Relaxed point defects in SrIn2O4 (Pnma)

Each is one defect in a periodic cell, named by the atoms that it adds and removes. Nearby atoms may have rearranged, and its site needn't be the most stable one. Unless it was free, the lattice is the bulk crystal's, which may come from another functional.

Cu in place of one In atom (CuIn23O48Sr12, charge -2), loosely relaxed in r2SCAN:
84
Lattice="0 -9.8275 0 -9.8497 0 0 0 0 -11.5315" pbc="T T T"
O -8.651 -7.365 -11.306
O -8.653 -4.095 -11.305
O -8.651 -0.823 -11.306
O -5.738 -7.363 -10.664
O -5.726 -4.095 -10.681
O -5.737 -0.825 -10.664
In -0.807 -7.38 -10.322
In -4.246 -5.737 -10.255
In -0.796 -4.095 -10.318
In -4.245 -2.452 -10.256
In -0.807 -0.808 -10.322
In -4.27 -9.008 -10.194
Sr -7.45 -5.737 -9.755
Sr -7.449 -2.453 -9.757
O -2.89 -4.095 -9.655
Sr -7.581 -9.008 -9.588
O -2.901 -7.361 -9.627
O -2.901 -0.828 -9.627
O -0.258 -9.008 -9.1
O -0.213 -5.728 -9.062
O -0.214 -2.461 -9.063
O -5.188 -9.009 -8.268
O -5.124 -5.709 -8.271
O -5.122 -2.481 -8.272
O -7.749 -7.293 -7.714
O -7.818 -4.095 -7.681
O -7.746 -0.904 -7.721
Sr -2.168 -9.008 -7.473
Sr -2.543 -5.719 -7.536
Sr -2.543 -2.471 -7.537
In -9.179 -5.791 -7.051
In -9.18 -2.402 -7.053
In -5.708 -7.365 -6.995
In -5.745 -4.095 -6.979
In -5.706 -0.824 -6.996
Cu -8.56 -9.027 -6.769
O -0.904 -7.172 -6.564
O -0.785 -4.096 -6.637
O -0.904 -1.018 -6.565
O -3.74 -7.367 -6.009
O -3.735 -4.094 -5.994
O -3.739 -0.821 -6.009
O -6.097 -9.01 -5.501
O -6.101 -5.727 -5.504
O -6.101 -2.461 -5.504
O -9.066 -9.008 -4.855
O -9.02 -5.713 -4.883
O -9.02 -2.476 -4.884
In -4.112 -9.008 -4.565
In -0.661 -7.376 -4.509
In -4.11 -5.738 -4.539
In -0.675 -4.095 -4.506
In -4.11 -2.45 -4.538
In -0.661 -0.812 -4.51
Sr -7.341 -7.378 -4.03
Sr -7.327 -4.094 -4.006
Sr -7.342 -0.81 -4.028
O -2.043 -9.009 -3.839
O -2.034 -5.72 -3.807
O -2.034 -2.469 -3.807
O -4.692 -4.095 -3.252
O -4.689 -7.375 -3.245
O -4.689 -0.813 -3.245
O -9.626 -7.365 -2.507
O -9.627 -4.095 -2.505
O -9.625 -0.824 -2.507
O -6.96 -9.008 -1.944
O -6.957 -5.733 -1.93
O -6.956 -2.454 -1.93
Sr -2.408 -7.372 -1.78
Sr -2.401 -4.094 -1.77
Sr -2.408 -0.816 -1.78
In -5.617 -7.379 -1.272
In -5.61 -4.094 -1.288
In -5.617 -0.808 -1.272
In -9.042 -9.008 -1.226
In -9.05 -5.734 -1.23
In -9.05 -2.454 -1.23
O -4.133 -5.732 -0.866
O -4.133 -2.456 -0.867
O -4.137 -9.008 -0.83
O -1.2 -9.009 -0.309
O -1.198 -5.732 -0.263
O -1.197 -2.457 -0.263

Cu in place of one In atom (CuIn23O48Sr12, atomic moments summing to 1.9 μB), loosely relaxed in r2SCAN:
84
Lattice="0 -9.8275 0 -9.8497 0 0 0 0 -11.5315" pbc="T T T"
O -8.674 -7.45 -11.367
O -8.673 -0.752 -11.363
O -8.651 -4.099 -11.307
O -5.725 -7.367 -10.661
O -5.719 -4.097 -10.665
O -5.725 -0.825 -10.661
In -0.781 -7.38 -10.338
In -0.785 -4.097 -10.321
In -0.781 -0.813 -10.337
In -4.254 -9.01 -10.234
In -4.233 -5.734 -10.249
In -4.233 -2.457 -10.249
Sr -7.472 -9.011 -9.846
Sr -7.445 -5.739 -9.779
Sr -7.446 -2.454 -9.779
O -2.87 -7.379 -9.635
O -2.873 -4.096 -9.611
O -2.87 -0.812 -9.634
O -0.23 -9.01 -9.037
O -0.193 -5.743 -9.045
O -0.195 -2.45 -9.044
O -5.127 -9.01 -8.258
O -5.136 -5.733 -8.269
O -5.135 -2.457 -8.269
O -7.809 -7.371 -7.708
O -7.809 -4.095 -7.684
O -7.81 -0.821 -7.707
Sr -2.512 -9.008 -7.527
Sr -2.515 -5.738 -7.528
Sr -2.514 -2.455 -7.528
In -9.157 -9.01 -7.066
In -5.73 -7.372 -6.986
In -9.156 -5.741 -7.044
In -5.717 -4.095 -6.984
In -9.158 -2.451 -7.044
In -5.73 -0.819 -6.986
O -0.79 -7.368 -6.621
O -0.78 -4.097 -6.623
O -0.79 -0.822 -6.621
O -3.732 -7.368 -6.006
O -3.72 -4.095 -5.999
O -3.732 -0.822 -6.006
O -6.124 -9.01 -5.519
O -6.12 -5.735 -5.518
O -6.12 -2.455 -5.517
O -9.049 -9.01 -4.927
O -9.057 -5.746 -4.884
O -9.057 -2.446 -4.884
In -4.131 -9.009 -4.545
In -0.669 -7.389 -4.464
In -4.128 -5.74 -4.534
In -0.686 -4.096 -4.475
In -4.128 -2.45 -4.534
In -0.669 -0.802 -4.464
Sr -7.342 -7.393 -3.963
Sr -7.326 -4.095 -4.001
Sr -7.341 -0.799 -3.963
O -2.045 -9.01 -3.854
O -2.026 -5.746 -3.828
O -2.027 -2.446 -3.828
O -4.718 -7.382 -3.25
O -4.691 -4.095 -3.255
O -4.718 -0.808 -3.25
O -9.598 -7.483 -2.457
O -9.626 -4.098 -2.503
O -9.6 -0.715 -2.457
O -7.039 -9.01 -1.856
O -6.96 -5.729 -1.926
O -6.961 -2.462 -1.926
Sr -2.394 -7.384 -1.764
Sr -2.411 -4.095 -1.755
Sr -2.395 -0.809 -1.764
In -5.634 -7.383 -1.272
In -5.611 -4.095 -1.28
In -5.634 -0.808 -1.271
Cu -9.084 -9.014 -1.193
In -9.049 -5.773 -1.245
In -9.049 -2.424 -1.245
O -4.136 -5.74 -0.858
O -4.135 -2.45 -0.858
O -4.124 -9.01 -0.845
O -1.095 -9.012 -0.317
O -1.187 -5.737 -0.255
O -1.186 -2.456 -0.254

Cu in place of one In atom (CuIn23O48Sr12, charge +2), loosely relaxed in r2SCAN:
84
Lattice="0 -9.8275 0 -9.8497 0 0 0 0 -11.5315" pbc="T T T"
O -8.694 -0.638 -11.452
O -8.695 -7.552 -11.45
O -8.638 -4.097 -11.312
O -5.745 -7.363 -10.661
O -5.713 -4.096 -10.66
O -5.746 -0.828 -10.66
In -0.793 -7.366 -10.32
In -0.772 -4.097 -10.321
In -0.795 -0.828 -10.319
In -4.273 -9.01 -10.232
In -4.226 -5.728 -10.246
In -4.228 -2.462 -10.245
Sr -7.446 -9.009 -9.789
O -2.866 -7.389 -9.666
Sr -7.411 -5.721 -9.74
Sr -7.414 -2.472 -9.739
O -2.867 -0.801 -9.665
O -2.849 -4.096 -9.624
O -0.22 -9.01 -9.076
O -0.141 -5.75 -9.073
O -0.142 -2.443 -9.071
O -5.125 -9.009 -8.26
O -5.12 -5.733 -8.267
O -5.125 -2.458 -8.267
O -7.808 -7.372 -7.701
O -7.801 -4.097 -7.666
O -7.809 -0.82 -7.701
Sr -2.527 -9.009 -7.529
Sr -2.521 -5.733 -7.518
Sr -2.521 -2.46 -7.517
In -9.157 -9.01 -7.074
In -5.722 -7.371 -6.984
In -9.146 -5.744 -7.037
In -5.704 -4.096 -6.974
In -9.147 -2.448 -7.036
In -5.722 -0.82 -6.984
O -0.787 -7.368 -6.651
O -0.788 -0.822 -6.651
O -0.759 -4.097 -6.625
O -3.727 -7.365 -5.984
O -3.709 -4.096 -5.976
O -3.727 -0.825 -5.985
O -6.126 -9.01 -5.527
O -6.121 -5.734 -5.519
O -6.12 -2.457 -5.517
O -9.081 -9.01 -4.924
O -9.085 -5.773 -4.851
O -9.081 -2.419 -4.854
In -4.141 -9.01 -4.546
In -0.702 -7.402 -4.503
In -4.135 -5.74 -4.523
In -0.705 -4.096 -4.476
In -4.135 -2.451 -4.523
In -0.699 -0.791 -4.503
Sr -7.333 -7.39 -4.003
Sr -7.325 -4.095 -4.009
Sr -7.333 -0.8 -4.002
O -2.046 -9.011 -3.841
O -2.019 -5.769 -3.805
O -2.02 -2.423 -3.805
O -4.756 -7.396 -3.237
O -4.69 -4.096 -3.242
O -4.759 -0.796 -3.239
O -9.635 -4.097 -2.509
O -9.556 -7.565 -2.413
O -9.564 -0.636 -2.413
O -6.978 -5.735 -1.922
O -6.979 -2.456 -1.919
O -7.142 -9.011 -1.808
Sr -2.433 -7.374 -1.778
Sr -2.432 -0.821 -1.776
Sr -2.416 -4.096 -1.744
In -5.64 -7.357 -1.259
In -9.041 -5.747 -1.252
In -5.618 -4.096 -1.274
In -9.043 -2.449 -1.254
In -5.641 -0.835 -1.258
Cu -9.077 -9.014 -1.182
O -4.138 -5.741 -0.855
O -4.138 -2.45 -0.854
O -4.147 -9.01 -0.848
O -1.01 -9.011 -0.389
O -1.152 -5.761 -0.264
O -1.152 -2.432 -0.261

Cu in place of one In atom (CuIn23O48Sr12, charge -1, atomic moments summing to 1 μB), loosely relaxed in r2SCAN:
84
Lattice="0 -9.8275 0 -9.8497 0 0 0 0 -11.5315" pbc="T T T"
O -8.658 -7.374 -11.279
O -8.654 -4.092 -11.31
O -8.658 -0.813 -11.279
O -5.723 -7.367 -10.671
O -5.715 -4.093 -10.68
O -5.727 -0.817 -10.671
In -0.786 -7.381 -10.27
In -4.232 -5.736 -10.252
In -0.793 -4.095 -10.323
In -4.238 -2.45 -10.252
In -0.787 -0.808 -10.27
In -4.265 -9.009 -10.236
Sr -7.437 -5.728 -9.772
Sr -7.441 -2.451 -9.764
Sr -7.513 -9.001 -9.579
O -2.882 -7.377 -9.613
O -2.881 -4.093 -9.64
O -2.885 -0.813 -9.614
O -0.224 -5.72 -9.041
O -0.22 -2.468 -9.044
O -0.194 -9.009 -8.928
O -5.131 -9.009 -8.258
O -5.097 -5.714 -8.267
O -5.119 -2.464 -8.27
O -7.745 -7.265 -7.744
O -7.803 -4.086 -7.69
O -7.779 -0.879 -7.712
Sr -2.482 -9.019 -7.508
Sr -2.508 -5.732 -7.531
Sr -2.521 -2.472 -7.532
In -9.138 -5.775 -7.061
In -9.153 -2.413 -7.057
Cu -9.38 -9.008 -7.028
In -5.734 -7.36 -6.997
In -5.726 -4.093 -6.99
In -5.745 -0.82 -6.991
O -0.815 -7.341 -6.649
O -0.776 -4.103 -6.637
O -0.852 -0.892 -6.635
O -3.733 -7.365 -6.007
O -3.726 -4.095 -5.998
O -3.745 -0.825 -6.006
O -6.098 -9.004 -5.506
O -6.108 -5.722 -5.507
O -6.111 -2.464 -5.505
O -9.093 -9.014 -5.066
O -9.048 -5.733 -4.902
O -9.05 -2.464 -4.898
In -4.126 -9.008 -4.546
In -0.68 -7.383 -4.523
In -4.12 -5.735 -4.542
In -0.68 -4.098 -4.503
In -4.121 -2.453 -4.54
In -0.685 -0.813 -4.522
Sr -7.348 -7.384 -4.053
Sr -7.354 -0.805 -4.053
Sr -7.332 -4.095 -4.009
O -2.038 -9.01 -3.841
O -2.029 -5.739 -3.839
O -2.032 -2.459 -3.831
O -4.69 -7.369 -3.25
O -4.69 -4.095 -3.252
O -4.692 -0.817 -3.249
O -9.608 -7.394 -2.528
O -9.633 -4.097 -2.509
O -9.61 -0.797 -2.527
O -6.961 -9.008 -1.95
O -6.963 -5.733 -1.931
O -6.963 -2.454 -1.933
Sr -2.394 -7.377 -1.762
Sr -2.403 -4.094 -1.769
Sr -2.397 -0.813 -1.76
In -5.616 -7.374 -1.285
In -5.609 -4.094 -1.287
In -5.618 -0.812 -1.285
In -9.028 -9.009 -1.2
In -9.052 -5.743 -1.233
In -9.051 -2.447 -1.234
O -4.126 -9.007 -0.854
O -4.126 -5.734 -0.865
O -4.127 -2.452 -0.865
O -1.188 -5.744 -0.255
O -1.188 -2.446 -0.256
O -1.177 -9.009 -0.213

Cu in place of one In atom (CuIn23O48Sr12, charge +1, atomic moments summing to 0.9 μB), loosely relaxed in r2SCAN:
84
Lattice="0 -9.8275 0 -9.8497 0 0 0 0 -11.5315" pbc="T T T"
O -8.709 -7.569 -11.467
O -8.699 -0.665 -11.433
O -8.642 -4.104 -11.312
O -5.748 -7.363 -10.66
O -5.722 -4.096 -10.66
O -5.743 -0.829 -10.659
In -0.809 -7.385 -10.332
In -0.777 -4.101 -10.32
In -0.803 -0.814 -10.329
In -4.266 -9.011 -10.23
In -4.235 -5.731 -10.247
In -4.235 -2.46 -10.245
Sr -7.46 -9.015 -9.817
Sr -7.423 -5.728 -9.754
Sr -7.429 -2.463 -9.756
O -2.88 -7.378 -9.634
O -2.86 -4.098 -9.619
O -2.878 -0.813 -9.633
O -0.217 -9.009 -9.054
O -0.153 -5.759 -9.073
O -0.162 -2.443 -9.066
O -5.131 -9.009 -8.26
O -5.134 -5.73 -8.268
O -5.134 -2.46 -8.267
O -7.807 -7.371 -7.706
O -7.806 -4.095 -7.675
O -7.808 -0.821 -7.705
Sr -2.52 -9.008 -7.527
Sr -2.518 -5.735 -7.524
Sr -2.518 -2.456 -7.525
In -9.154 -9.009 -7.07
In -5.724 -7.371 -6.986
In -9.149 -5.744 -7.042
In -5.71 -4.095 -6.976
In -9.152 -2.446 -7.04
In -5.725 -0.82 -6.986
O -0.786 -7.366 -6.636
O -0.763 -4.096 -6.627
O -0.788 -0.822 -6.639
O -3.727 -7.365 -5.999
O -3.709 -4.095 -5.987
O -3.727 -0.824 -5.999
O -6.121 -9.009 -5.524
O -6.119 -5.734 -5.517
O -6.119 -2.455 -5.516
O -9.065 -9.011 -4.924
O -9.069 -5.761 -4.862
O -9.071 -2.421 -4.859
In -4.134 -9.009 -4.547
In -0.684 -7.395 -4.485
In -4.127 -5.738 -4.529
In -0.694 -4.093 -4.477
In -4.126 -2.45 -4.529
In -0.684 -0.789 -4.487
Sr -7.326 -7.397 -3.978
Sr -7.322 -4.093 -4.005
Sr -7.323 -0.791 -3.977
O -2.04 -9.01 -3.849
O -2.014 -5.756 -3.814
O -2.011 -2.428 -3.811
O -4.717 -7.382 -3.247
O -4.685 -4.094 -3.247
O -4.718 -0.808 -3.247
O -9.627 -4.092 -2.507
O -9.578 -7.547 -2.425
O -9.571 -0.626 -2.404
O -7.025 -9.011 -1.87
O -6.973 -5.732 -1.923
O -6.972 -2.46 -1.922
Sr -2.424 -7.382 -1.766
Sr -2.425 -0.813 -1.762
Sr -2.414 -4.097 -1.747
In -5.637 -7.38 -1.271
In -9.047 -5.76 -1.258
In -5.615 -4.096 -1.276
In -5.638 -0.812 -1.269
Cu -9.099 -9.015 -1.192
In -9.042 -2.435 -1.246
O -4.138 -5.741 -0.853
O -4.139 -2.452 -0.852
O -4.135 -9.01 -0.838
O -1.141 -9.014 -0.309
O -1.16 -5.753 -0.263
O -1.163 -2.447 -0.261

Cu in place of one In atom (CuIn23O48Sr12, charge -4), loosely relaxed in r2SCAN:
84
Lattice="0 -9.8275 0 -9.8497 0 0 0 0 -11.5315" pbc="T T T"
O -8.65 -4.091 -11.258
O -8.655 -7.201 -11.184
O -8.655 -0.982 -11.182
O -5.703 -7.358 -10.675
O -5.705 -4.088 -10.675
O -5.704 -0.817 -10.674
In -0.778 -7.381 -10.341
In -4.214 -5.735 -10.254
In -0.798 -4.092 -10.306
In -4.216 -2.446 -10.255
In -0.779 -0.799 -10.34
In -4.208 -9.005 -10.248
Sr -7.55 -9.005 -10.041
Sr -7.423 -5.719 -9.748
Sr -7.421 -2.465 -9.746
O -2.877 -7.356 -9.563
O -2.888 -4.093 -9.583
O -2.878 -0.831 -9.564
O -0.218 -9.005 -9.012
O -0.277 -5.723 -8.997
O -0.284 -2.461 -8.996
O -5.1 -9.003 -8.26
O -5.136 -5.724 -8.269
O -5.136 -2.455 -8.269
O -7.799 -7.359 -7.728
O -7.805 -4.092 -7.7
O -7.8 -0.822 -7.729
Sr -2.503 -9.003 -7.538
Sr -2.514 -5.729 -7.536
Sr -2.514 -2.45 -7.537
In -9.122 -9.003 -7.08
In -9.162 -5.729 -7.059
In -9.162 -2.451 -7.062
In -5.737 -7.375 -6.999
In -5.728 -4.09 -6.984
In -5.736 -0.803 -6.999
O -0.8 -7.366 -6.627
O -0.811 -4.09 -6.611
O -0.8 -0.814 -6.628
O -3.73 -7.365 -6.026
O -3.737 -4.089 -6.026
O -3.731 -0.813 -6.026
O -6.131 -9.004 -5.5
O -6.122 -5.736 -5.504
O -6.122 -2.444 -5.503
O -9.051 -9.003 -4.931
O -9.034 -5.714 -4.923
O -9.034 -2.464 -4.926
In -4.128 -9.003 -4.539
In -0.699 -7.359 -4.489
In -4.125 -5.73 -4.541
In -0.675 -4.091 -4.464
In -4.125 -2.448 -4.541
In -0.698 -0.824 -4.49
Sr -7.329 -4.089 -3.992
Sr -7.371 -7.386 -3.933
Sr -7.37 -0.795 -3.934
O -2.047 -9.003 -3.849
O -2.055 -5.708 -3.842
O -2.056 -2.47 -3.841
O -4.676 -7.36 -3.263
O -4.714 -4.09 -3.265
O -4.677 -0.819 -3.262
O -9.669 -7.275 -2.545
O -9.604 -4.087 -2.49
O -9.663 -0.904 -2.549
O -6.894 -9.001 -1.948
O -6.95 -5.717 -1.95
O -6.949 -2.455 -1.948
Sr -2.399 -4.089 -1.769
Cu -9.172 -9.008 -1.733
Sr -2.334 -7.393 -1.741
Sr -2.336 -0.785 -1.742
In -5.607 -7.382 -1.293
In -5.609 -4.089 -1.284
In -5.608 -0.794 -1.292
In -9.037 -5.758 -1.199
In -9.036 -2.419 -1.198
O -4.111 -9.006 -0.861
O -4.113 -5.73 -0.87
O -4.111 -2.451 -0.87
O -1.224 -5.702 -0.252
O -1.223 -2.474 -0.253
O -1.326 -9.004 -0.149
